Relaxed surfaces of BiSc4Te3 (P63/mmc)

Miller indices refer to the conventional cell with roughly a = 4.2 Å, c = 27.4 Å. A slab's termination, or an adsorbate's site, needn't be the most stable one. Unless it was free, the lattice is the bulk crystal's, which may come from another functional.

A (10-10) slab (6 Bi, 24 Sc and 18 Te atoms), relaxed in r2SCAN+rVV10:
48
Lattice="4.1693 0 0 0 27.3663 0 0 0 26.9357" pbc="T T F"
Te 2.085 17.173 7.506
Te 2.085 23.877 7.506
Sc 0 18.722 8.84
Sc 0 22.327 8.84
Sc 0 15.484 8.862
Sc 0 25.565 8.862
Bi 2.085 0.12 9.601
Bi 2.085 13.563 9.601
Te 2.085 6.842 9.821
Te 2.085 20.525 9.91
Sc 0 1.551 11.087
Sc 0 12.132 11.087
Sc 0 5.243 11.154
Sc 0 8.44 11.154
Te 0 17.106 11.205
Te 0 23.944 11.205
Te 2.085 3.399 12.181
Te 2.085 10.284 12.181
Sc 2.085 15.313 12.24
Sc 2.085 25.737 12.24
Sc 2.085 18.804 12.336
Sc 2.085 22.245 12.336
Te 0 20.525 13.424
Bi 0 0 13.468
Te 0 6.842 13.512
Bi 0 13.683 13.468
Sc 2.085 5.121 14.6
Sc 2.085 8.562 14.6
Sc 2.085 1.629 14.696
Sc 2.085 12.054 14.696
Te 2.085 17.083 14.755
Te 2.085 23.967 14.755
Te 0 3.423 15.731
Te 0 10.261 15.731
Sc 0 15.234 15.848
Sc 0 18.926 15.782
Sc 0 22.123 15.782
Sc 0 25.815 15.848
Te 2.085 6.842 17.025
Te 2.085 20.525 17.115
Bi 2.085 13.803 17.335
Bi 2.085 27.247 17.335
Sc 0 1.801 18.074
Sc 0 5.039 18.096
Sc 0 8.644 18.096
Sc 0 11.882 18.074
Te 2.085 3.49 19.43
Te 2.085 10.193 19.43

A (10-16) slab (8 Bi, 32 Sc and 24 Te atoms), relaxed in r2SCAN+rVV10:
64
Lattice="4.1693 0 0 0 34.9035 0 0 0 27.3617" pbc="T T F"
Te 0 11.193 8.115
Te 0 15.223 8.095
Sc 0 18.005 8.098
Sc 2.085 13.171 8.496
Bi 0 1.652 9.094
Bi 2.085 19.54 9.144
Te 0 32.361 9.12
Sc 0 8.637 9.377
Te 0 5.795 9.515
Sc 2.085 34.454 9.507
Sc 2.085 3.616 9.732
Sc 2.085 16.286 10.081
Sc 0 29.714 10.332
Te 0 22.768 10.447
Te 0 26.849 10.592
Sc 2.085 24.718 10.891
Te 2.085 9.368 11.124
Sc 0 11.429 11.11
Sc 0 19.812 11.206
Te 2.085 13.498 11.287
Sc 2.085 6.499 11.573
Bi 0 16.943 12.099
Sc 0 32.44 12.071
Sc 0 1.626 12.179
Te 2.085 30.33 12.151
Bi 2.085 34.478 12.356
Te 2.085 3.718 12.589
Sc 2.085 27.478 12.681
Sc 0 14.184 13.296
Te 2.085 20.463 13.254
Sc 0 22.597 13.327
Te 0 7.016 13.644
Te 2.085 24.692 13.718
Sc 2.085 9.111 14.035
Te 0 11.244 14.107
Sc 2.085 17.524 14.066
Sc 0 4.23 14.68
Te 0 27.99 14.773
Bi 0 32.134 15.006
Te 0 1.378 15.211
Sc 2.085 30.082 15.183
Bi 2.085 14.765 15.263
Sc 2.085 34.171 15.291
Sc 0 25.208 15.789
Te 0 18.21 16.075
Sc 2.085 11.896 16.155
Te 0 22.339 16.237
Sc 2.085 20.279 16.251
Sc 0 6.99 16.47
Te 2.085 4.859 16.77
Te 2.085 8.939 16.915
Sc 2.085 1.994 17.03
Sc 0 15.421 17.281
Sc 0 28.091 17.63
Te 2.085 25.913 17.846
Sc 0 32.157 17.855
Sc 2.085 23.07 17.984
Bi 0 12.167 18.218
Te 2.085 34.251 18.242
Bi 2.085 30.056 18.268
Sc 0 18.537 18.866
Te 2.085 20.514 19.247
Sc 2.085 13.703 19.263
Te 2.085 16.485 19.266

A (10-18) slab (10 Bi, 40 Sc and 30 Te atoms), relaxed in r2SCAN+rVV10:
80
Lattice="4.1693 0 0 0 39.7907 0 0 0 26.5141" pbc="T T F"
Te 0 5.154 7.392
Te 0 35.036 7.549
Bi 0 9.368 7.883
Sc 2.085 7.201 7.994
Bi 0 29.323 8.009
Sc 0 2.316 8.137
Te 0 39.181 8.147
Te 0 19.335 8.173
Sc 2.085 36.993 8.179
Sc 0 32.169 8.284
Sc 2.085 11.309 8.655
Te 0 13.556 8.771
Sc 2.085 21.295 8.832
Sc 0 16.484 8.857
Te 0 23.508 8.911
Sc 0 26.563 8.918
Te 2.085 2.682 10.006
Sc 2.085 29.645 10.201
Te 2.085 32.606 10.151
Sc 0 4.79 10.338
Sc 2.085 39.541 10.324
Sc 0 34.664 10.49
Te 2.085 16.806 10.715
Bi 2.085 6.825 10.805
Bi 2.085 26.745 10.822
Sc 0 8.894 10.941
Sc 2.085 13.871 10.935
Te 2.085 36.659 10.973
Sc 0 18.855 11.117
Sc 2.085 23.795 11.123
Te 2.085 10.938 11.466
Te 2.085 20.868 11.612
Te 0 0.022 12.483
Te 0 29.919 12.456
Sc 0 26.963 12.847
Sc 2.085 2.123 12.881
Sc 2.085 31.95 12.981
Sc 0 36.92 13.012
Te 0 14.122 13.077
Bi 0 4.168 13.257
Bi 0 24.064 13.257
Te 0 34.005 13.438
Sc 0 11.207 13.502
Sc 2.085 16.177 13.533
Sc 2.085 6.214 13.633
Sc 0 21.165 13.667
Te 0 8.315 14.031
Te 0 18.209 14.058
Te 2.085 27.259 14.902
Te 2.085 37.189 15.048
Sc 2.085 24.332 15.391
Sc 0 29.273 15.397
Te 2.085 11.468 15.541
Sc 2.085 34.256 15.579
Sc 0 39.234 15.573
Bi 2.085 1.512 15.709
Bi 2.085 21.382 15.692
Te 2.085 31.321 15.799
Sc 0 13.464 16.024
Sc 0 3.546 16.176
Sc 2.085 8.586 16.19
Sc 2.085 18.482 16.313
Te 2.085 15.522 16.363
Te 2.085 5.655 16.508
Sc 0 21.564 17.596
Te 0 24.619 17.603
Sc 2.085 26.832 17.682
Sc 0 31.644 17.657
Te 0 34.571 17.744
Sc 2.085 36.819 17.859
Sc 0 15.959 18.23
Sc 2.085 11.135 18.335
Te 0 28.793 18.341
Sc 0 6.02 18.377
Te 0 8.947 18.367
Sc 2.085 1.136 18.521
Bi 0 18.804 18.505
Bi 0 38.759 18.631
Te 0 13.091 18.965
Te 0 3.182 19.122

A (10-12) slab (6 Bi, 24 Sc and 18 Te atoms), relaxed in r2SCAN+rVV10:
48
Lattice="4.1693 0 0 0 28.3031 0 0 0 25.3736" pbc="T T F"
Te 0 6.682 7.54
Te 0 17.095 7.664
Sc 2.085 4.79 8.526
Sc 2.085 15.127 8.565
Sc 0 26.014 8.572
Bi 0 13.093 8.832
Bi 2.085 27.814 8.922
Te 0 2.863 8.965
Sc 2.085 7.882 9.205
Sc 2.085 18.259 9.342
Te 0 23.4 9.44
Sc 2.085 11.396 9.992
Sc 2.085 21.638 10.453
Te 0 9.391 10.678
Sc 0 0.441 10.754
Te 0 19.677 10.876
Sc 2.085 25.111 11.049
Te 2.085 5.778 11.16
Te 2.085 16.107 11.232
Sc 0 3.798 11.755
Sc 0 14.136 11.814
Te 2.085 1.8 12.354
Sc 0 7.175 12.609
Bi 2.085 12.309 12.687
Bi 0 26.461 12.687
Sc 0 17.443 12.764
Te 2.085 22.818 13.019
Sc 0 10.482 13.56
Sc 0 20.82 13.618
Te 2.085 8.512 14.141
Te 2.085 18.84 14.213
Sc 2.085 27.81 14.325
Te 0 4.941 14.498
Sc 0 24.177 14.619
Te 0 15.227 14.696
Sc 2.085 2.98 14.921
Sc 2.085 13.222 15.381
Te 0 1.218 15.933
Sc 2.085 6.359 16.031
Sc 2.085 16.736 16.169
Te 0 21.755 16.409
Bi 0 11.525 16.542
Bi 2.085 25.107 16.452
Sc 2.085 9.491 16.809
Sc 2.085 19.829 16.848
Sc 0 26.907 16.801
Te 0 7.523 17.71
Te 0 17.936 17.834

A (10-11) slab (6 Bi, 24 Sc and 18 Te atoms), relaxed in r2SCAN+rVV10 with the first 20 atoms held:
48
Lattice="4.1693 0 0 2.0846 27.6035 0 0 0 27.1985" pbc="T T F"
Te 4.169 19.404 11.547
Sc 2.085 10.801 11.626
Te 4.169 2.149 11.699
Te 2.085 15.872 12.295
Bi 4.169 26.187 12.442
Te 4.169 8.897 12.589
Te 2.085 22.62 13.186
Te 2.085 5.366 13.337
Sc 4.169 13.968 13.258
Sc 4.169 17.409 13.712
Sc 4.169 0.088 13.855
Bi 2.085 12.149 14.232
Sc 4.169 20.769 14.155
Sc 4.169 3.529 14.309
Sc 4.169 24.21 14.609
Sc 4.169 6.888 14.752
Te 2.085 18.932 15.127
Sc 4.169 10.329 15.206
Te 2.085 1.677 15.278
Te 4.169 15.4 15.875
Sc 4.169 25.405 8.202
Bi 2.085 27.275 8.46
Te 4.169 16.353 8.703
Te 4.169 22.936 9.513
Te 4.169 5.84 9.711
Sc 2.085 14.486 9.828
Sc 2.085 17.781 10.181
Sc 2.085 0.514 10.351
Bi 4.169 12.507 10.408
Sc 2.085 21.253 10.719
Sc 2.085 4.073 10.816
Sc 2.085 24.814 10.78
Sc 2.085 7.27 11.221
Te 2.085 8.444 16.07
Bi 2.085 25.624 16.184
Sc 2.085 13.421 16.764
Te 4.169 22.11 16.793
Te 4.169 4.894 16.951
Sc 2.085 17.044 17.252
Sc 4.169 27.33 17.321
Sc 2.085 20.265 17.568
Sc 2.085 2.97 17.815
Bi 4.169 11.787 18.041
Sc 2.085 6.56 18.235
Sc 2.085 9.797 18.574
Te 4.169 18.466 18.739
Te 4.169 1.219 18.889
Te 4.169 7.962 19.722

A (20-21) slab (12 Bi, 48 Sc and 36 Te atoms), relaxed in r2SCAN+rVV10 with the first 45 atoms held:
96
Lattice="4.1693 0 0 2.0846 54.8517 0 0 0 28.2948" pbc="T T F"
Te 2.085 37.134 11.838
Sc 2.085 1.118 11.874
Te 4.169 20.005 11.914
Sc 2.085 4.581 12.103
Sc 2.085 42.237 12.174
Sc 2.085 7.963 12.326
Bi 4.169 26.832 12.364
Sc 2.085 45.7 12.403
Sc 2.085 11.426 12.554
Sc 2.085 49.082 12.626
Te 4.169 33.658 12.815
Te 2.085 16.53 12.891
Sc 2.085 52.545 12.854
Te 4.169 2.797 13.191
Te 2.085 23.322 13.339
Bi 4.169 40.485 13.265
Te 4.169 9.589 13.639
Sc 2.085 28.425 13.676
Te 4.169 47.312 13.715
Sc 2.085 31.888 13.904
Sc 4.169 14.693 13.976
Sc 2.085 35.27 14.127
Sc 4.169 18.156 14.204
Bi 4.169 54.139 14.166
Sc 4.169 21.537 14.427
Sc 2.085 38.733 14.356
Te 2.085 6.114 14.616
Sc 4.169 25 14.656
Te 2.085 43.837 14.692
Te 4.169 30.104 14.992
Bi 2.085 12.94 15.066
Te 2.085 50.629 15.14
Te 4.169 36.896 15.441
Sc 4.169 0.881 15.477
Te 2.085 19.767 15.517
Sc 4.169 4.344 15.705
Sc 4.169 42 15.777
Sc 4.169 7.725 15.929
Bi 2.085 26.594 15.967
Sc 4.169 45.463 16.006
Sc 4.169 11.188 16.157
Sc 4.169 48.844 16.229
Te 2.085 33.421 16.417
Te 4.169 16.292 16.494
Sc 4.169 52.307 16.457
Te 2.085 44.318 7.517
Te 2.085 51.101 7.967
Sc 4.169 25.78 8.175
Bi 2.085 27.665 8.314
Sc 4.169 42.557 8.777
Sc 4.169 45.806 8.922
Te 2.085 33.937 9.147
Sc 4.169 49.44 9.163
Te 4.169 16.779 9.274
Bi 2.085 40.607 9.439
Sc 4.169 52.688 9.446
Te 4.169 23.403 9.652
Te 2.085 47.553 10.091
Sc 4.169 28.624 10.15
Sc 4.169 32.244 10.355
Bi 2.085 54.532 10.358
Sc 2.085 14.987 10.516
Sc 4.169 35.433 10.587
Sc 2.085 18.298 10.657
Sc 2.085 25.371 10.777
Sc 4.169 39.053 10.812
Te 4.169 6.355 10.968
Sc 2.085 21.799 10.966
Bi 4.169 13.055 11.23
Te 4.169 44.061 11.193
Te 2.085 30.386 11.343
Te 4.169 50.869 11.639
Te 2.085 2.556 16.692
Te 4.169 23.063 16.97
Te 2.085 9.365 17.138
Sc 4.169 28.292 17.142
Bi 2.085 40.37 17.102
Sc 4.169 31.558 17.437
Te 2.085 47.071 17.363
Sc 2.085 14.375 17.513
Sc 4.169 35.132 17.677
Sc 2.085 18.026 17.761
Sc 4.169 38.433 17.816
Sc 2.085 21.266 17.861
Bi 2.085 53.746 17.973
Te 4.169 5.874 18.24
Te 2.085 29.867 18.615
Sc 2.085 0.737 18.886
Bi 4.169 12.825 18.891
Te 4.169 19.547 19.147
Te 2.085 36.646 19.059
Sc 2.085 3.987 19.169
Sc 2.085 7.621 19.41
Sc 2.085 10.872 19.552
Te 4.169 2.324 20.364
Te 4.169 9.112 20.811

A (10-17) slab (8 Bi, 32 Sc and 24 Te atoms), relaxed in r2SCAN+rVV10 with the first 22 atoms held:
64
Lattice="4.1693 0 0 2.0846 37.2524 0 0 0 25.9521" pbc="T T F"
Bi 4.169 29.903 11.306
Sc 4.169 27.038 11.937
Te 4.169 19.977 11.97
Te 4.169 5.893 12.068
Sc 2.085 22.039 12.235
Sc 2.085 8.004 12.379
Te 4.169 24.111 12.51
Bi 4.169 10.052 12.633
Sc 4.169 17.1 12.588
Sc 4.169 3.004 12.677
Te 2.085 33.245 12.755
Sc 2.085 12.1 12.886
Sc 4.169 35.317 13.03
Te 4.169 14.211 13.197
Te 4.169 0.126 13.296
Sc 2.085 30.318 13.328
Bi 2.085 27.453 13.959
Te 2.085 17.528 14.622
Sc 2.085 24.588 14.59
Te 2.085 3.443 14.721
Sc 4.169 19.589 14.887
Sc 4.169 5.554 15.032
Te 4.169 0.677 7.403
Sc 2.085 2.705 7.912
Te 4.169 4.789 7.922
Sc 2.084 35.14 8.346
Bi 2.085 32.279 8.353
Te 2.084 22.362 9.246
Te 2.084 8.354 9.389
Sc 2.084 29.592 9.438
Bi 2.084 12.509 9.742
Sc 4.169 24.371 9.736
Te 2.084 26.561 9.711
Sc 4.169 10.351 9.832
Sc 2.084 5.433 9.913
Sc 2.084 19.584 10.12
Te 4.169 35.709 10.162
Sc 4.169 0.524 10.364
Sc 4.169 14.462 10.391
Te 2.085 16.674 10.408
Sc 4.169 32.767 10.519
Te 2.085 2.572 10.713
Te 2.084 21.646 15.104
Bi 2.085 7.62 15.233
Sc 2.085 14.682 15.35
Sc 2.085 0.513 15.499
Sc 2.086 32.772 15.548
Sc 4.169 9.675 15.57
Te 4.17 30.678 15.586
Te 2.084 11.778 15.77
Sc 4.17 27.693 15.825
Te 4.171 34.789 15.949
Bi 4.169 25.017 16.834
Sc 4.169 22.184 16.927
Sc 2.085 17.387 17.403
Sc 2.085 3.515 17.549
Te 4.17 15.21 17.492
Sc 2.086 35.876 17.457
Te 4.17 1.369 17.564
Sc 4.169 12.317 17.593
Te 4.17 19.382 17.871
Sc 2.085 7.528 18.058
Bi 4.17 5.419 18.234
Te 4.17 9.572 18.556

A (10-14) slab (8 Bi, 32 Sc and 24 Te atoms), relaxed in r2SCAN+rVV10:
64
Lattice="4.1693 0 0 0 30.9437 0 0 0 28.1904" pbc="T T F"
Sc 2.085 13.665 7.77
Sc 0 21.308 8.153
Te 0 18.581 8.613
Te 2.085 11.008 8.698
Bi 2.085 6.893 9.019
Bi 2.085 22.935 9.028
Sc 0 8.908 9.207
Sc 2.085 16.662 9.307
Te 0 30.181 9.288
Te 0 14.662 9.412
Te 2.085 2.883 9.736
Sc 0 4.925 9.819
Sc 2.085 28.193 9.829
Te 0 26.186 9.861
Sc 2.085 19.939 10.436
Sc 0 12.045 10.612
Sc 0 23.446 11.038
Sc 2.085 0.259 11.09
Te 0 9.447 11.982
Sc 2.085 7.358 12.093
Te 2.085 17.264 12.085
Sc 0 15.158 12.29
Bi 0 20.788 12.378
Te 2.085 13.06 12.494
Sc 2.085 3.295 12.618
Bi 0 5.378 12.638
Te 2.085 28.622 12.618
Sc 0 26.522 12.755
Te 0 1.199 13.03
Te 2.085 24.43 12.967
Sc 2.085 10.433 13.763
Sc 0 18.277 13.967
Sc 2.085 21.702 14.223
Sc 0 29.545 14.428
Te 2.085 7.836 15.16
Te 0 15.548 15.224
Sc 2.085 13.456 15.436
Bi 2.085 3.657 15.553
Sc 0 5.74 15.573
Te 0 11.357 15.572
Te 0 26.919 15.697
Bi 2.085 19.191 15.813
Sc 2.085 24.821 15.9
Sc 0 1.677 16.097
Te 0 22.715 16.105
Te 2.085 30.532 16.208
Sc 0 8.776 17.1
Sc 2.085 16.533 17.152
Sc 2.085 27.934 17.579
Sc 0 20.04 17.754
Te 2.085 13.793 18.329
Sc 2.085 4.11 18.371
Sc 0 11.785 18.362
Te 0 6.152 18.455
Te 2.085 25.317 18.778
Te 2.085 9.798 18.902
Sc 0 23.317 18.883
Sc 2.085 0.127 18.983
Bi 0 2.142 19.172
Bi 0 17.043 19.162
Te 0 28.971 19.492
Te 2.085 21.398 19.578
Sc 2.085 18.671 20.037
Sc 0 26.313 20.421

A (10-15) slab (8 Bi, 32 Sc and 24 Te atoms), relaxed in r2SCAN+rVV10 with the first 25 atoms held:
64
Lattice="4.1693 0 0 2.0846 32.7849 0 0 0 28.5609" pbc="T T F"
Sc 2.085 29.306 12.069
Bi 4.169 18.867 12.392
Sc 2.085 8.428 12.715
Te 2.085 26.566 13.145
Sc 4.169 24.489 13.217
Te 2.085 22.4 13.281
Sc 4.169 16.142 13.478
Sc 4.169 3.542 13.817
Te 2.085 5.676 13.783
Bi 2.085 1.48 13.899
Te 4.169 30.07 14.015
Sc 2.085 32.203 13.98
Sc 2.085 19.604 14.32
Te 4.169 13.346 14.517
Sc 2.085 11.256 14.581
Te 4.169 9.179 14.652
Sc 4.169 27.318 15.083
Bi 2.085 16.878 15.406
Sc 4.169 6.439 15.729
Sc 2.085 22.5 16.231
Te 4.169 24.578 16.159
Te 4.169 20.411 16.294
Sc 2.085 14.153 16.492
Sc 2.085 1.554 16.831
Te 4.169 3.687 16.797
Sc 4.169 19.638 8.247
Te 4.169 16.876 8.401
Te 4.169 12.824 8.564
Sc 2.085 14.827 8.824
Bi 2.085 21.215 9.217
Sc 4.169 10.359 9.999
Te 4.169 28.5 10.116
Te 4.169 24.433 10.277
Sc 2.085 18.071 10.37
Sc 2.085 26.454 10.362
Bi 4.169 3.404 10.639
Te 4.169 7.574 10.651
Sc 2.085 5.412 10.985
Te 2.085 32.069 10.992
Sc 2.085 1.31 11.09
Sc 4.169 21.615 11.254
Sc 4.169 13.24 11.536
Te 2.085 15.313 11.576
Te 2.085 11.172 11.693
Bi 2.085 32.275 16.859
Te 2.085 28.135 16.971
Sc 4.169 30.235 17.082
Sc 4.169 9.304 17.422
Te 2.085 11.28 17.524
Sc 4.169 17.559 17.467
Te 2.085 7.202 17.845
Sc 2.085 25.43 18.135
Sc 2.085 4.393 18.546
Bi 4.169 14.447 18.551
Sc 4.169 20.716 19.111
Te 2.085 22.727 19.141
Te 2.085 18.701 19.465
Sc 2.085 15.95 19.617
Sc 2.085 32.518 19.675
Te 2.085 1.823 19.845
Sc 2.085 28.468 19.788
Te 4.169 26.324 20.115
Bi 4.169 30.464 20.211
Sc 4.169 23.597 20.849

A (20-23) slab (12 Bi, 48 Sc and 36 Te atoms), relaxed in r2SCAN+rVV10 with the first 42 atoms held:
96
Lattice="4.1693 0 0 2.0846 55.7943 0 0 0 27.8405" pbc="T T F"
Bi 2.085 39.567 11.613
Te 2.085 15.16 11.69
Sc 4.169 34.285 11.794
Te 2.085 29.05 11.985
Te 2.085 4.608 12.055
Sc 4.169 48.175 12.089
Sc 2.085 55.102 12.233
Sc 4.169 13.198 12.529
Bi 4.169 25.444 12.498
Sc 4.169 37.689 12.468
Sc 4.169 51.579 12.763
Sc 4.169 2.713 12.907
Te 2.085 46.279 12.941
Te 2.085 21.837 13.011
Sc 4.169 16.603 13.202
Te 2.085 35.727 13.307
Bi 2.085 11.32 13.384
Te 4.169 42.707 13.461
Sc 4.169 6.037 13.565
Te 2.085 0.803 13.756
Te 4.169 32.155 13.826
Sc 4.169 19.927 13.86
Sc 2.085 26.855 14.004
Sc 4.169 9.441 14.239
Sc 2.085 40.745 14.3
Bi 2.085 52.99 14.269
Sc 4.169 23.332 14.534
Te 2.085 18.031 14.712
Sc 2.085 30.259 14.678
Te 4.169 49.384 14.782
Sc 2.085 44.149 14.973
Te 2.085 7.48 15.078
Te 4.169 14.459 15.232
Bi 4.169 38.866 15.155
Sc 2.085 33.584 15.336
Te 4.169 28.349 15.527
Te 4.169 3.907 15.597
Sc 2.085 47.474 15.631
Sc 4.169 54.401 15.775
Bi 2.085 24.743 16.04
Sc 2.085 36.988 16.01
Sc 2.085 12.497 16.071
Te 4.169 15.869 8.105
Sc 4.169 24.925 8.22
Te 4.169 5.332 8.457
Bi 2.085 26.777 8.592
Sc 2.085 13.956 9.127
Te 4.169 22.375 9.376
Sc 2.085 3.477 9.513
Bi 4.169 11.95 9.587
Sc 2.085 17.187 9.676
Te 2.085 43.413 9.893
Sc 2.085 6.638 10.046
Sc 2.085 52.372 10.081
Te 4.169 1.602 10.188
Te 2.085 32.886 10.239
Bi 4.169 54.144 10.44
Sc 2.085 20.612 10.469
Sc 4.169 27.505 10.533
Sc 2.085 10.241 10.758
Sc 2.085 24.177 10.75
Sc 4.169 41.511 10.915
Te 4.169 18.694 11.141
Te 2.085 49.864 11.126
Sc 4.169 31.051 11.231
Te 4.169 8.204 11.483
Sc 4.169 44.75 11.461
Sc 2.085 2.066 16.278
Sc 2.085 50.821 16.307
Te 4.169 45.554 16.361
Te 4.169 21.114 16.579
Sc 2.085 16.015 16.723
Te 4.169 35.048 16.754
Te 2.085 41.974 17.041
Sc 2.085 5.449 17.07
Bi 4.169 10.722 17.177
Sc 2.085 19.219 17.227
Te 4.169 0.365 17.346
Sc 4.169 26.272 17.424
Te 2.085 31.442 17.403
Sc 2.085 8.708 17.628
Sc 4.169 39.94 17.779
Sc 4.169 29.461 18.142
Bi 4.169 51.854 18.078
Te 4.169 17.352 18.288
Te 2.085 48.568 18.334
Sc 4.169 43.555 18.426
Sc 2.085 53.643 18.404
Te 4.169 6.779 18.634
Sc 4.169 33.02 18.789
Bi 2.085 38.237 18.943
Sc 4.169 46.674 18.939
Te 2.085 27.634 19.094
Sc 4.169 36.218 19.348
Te 2.085 44.846 20.024
Te 2.085 34.314 20.371

A (10-13) slab (8 Bi, 32 Sc and 24 Te atoms), relaxed in r2SCAN+rVV10 with the first 30 atoms held:
64
Lattice="4.1693 0 0 2.0846 29.4322 0 0 0 29.3594" pbc="T T F"
Te 4.169 1.046 11.704
Te 2.085 4.653 11.838
Sc 4.169 28.46 12.2
Te 2.085 19.148 12.397
Bi 4.169 22.788 12.543
Te 2.085 26.428 12.69
Sc 4.169 17.116 12.887
Te 4.169 11.49 13.249
Sc 2.085 2.178 13.447
Te 2.085 15.098 13.383
Sc 2.085 9.409 13.72
Bi 4.169 7.407 14.222
Sc 4.169 20.343 14.165
Sc 2.085 23.904 14.28
Sc 2.085 5.405 14.724
Sc 2.085 12.636 14.997
Te 4.169 29.149 15.061
Te 4.169 3.324 15.195
Sc 2.085 27.131 15.557
Te 4.169 17.819 15.754
Bi 2.085 21.459 15.901
Te 4.169 25.099 16.047
Sc 2.085 15.787 16.245
Te 2.085 10.161 16.607
Te 4.169 13.769 16.74
Sc 4.169 0.85 16.804
Sc 4.169 8.08 17.077
Sc 2.085 19.014 17.522
Bi 2.085 6.078 17.579
Sc 4.169 22.575 17.637
Sc 4.169 22.856 8.211
Te 2.085 2.422 8.297
Sc 2.085 15.193 8.529
Te 4.169 20.202 8.934
Bi 2.085 24.548 8.934
Sc 4.169 0.409 9
Te 4.169 27.865 9.323
Sc 2.085 18.307 9.686
Te 2.085 12.669 9.818
Sc 4.169 3.413 10.104
Te 4.169 16.344 10.069
Bi 2.085 8.623 10.59
Sc 4.169 10.643 10.56
Sc 2.085 21.721 10.656
Sc 4.169 25.251 10.874
Sc 4.169 6.756 11.459
Sc 4.169 13.911 11.595
Sc 4.169 4.128 18.144
Te 2.085 27.922 18.432
Te 2.085 2.076 18.458
Sc 4.169 11.312 18.451
Sc 4.169 25.955 18.727
Te 2.085 16.451 19.095
Sc 4.169 14.465 19.443
Bi 4.169 19.743 19.448
Te 2.085 24.067 19.453
Te 4.169 8.805 19.991
Te 2.085 12.52 20.142
Sc 4.169 29.17 20.118
Sc 2.085 21.425 20.16
Sc 2.085 6.796 20.302
Sc 2.085 2.784 21.226
Bi 4.169 4.842 21.179
Te 4.169 0.723 21.91
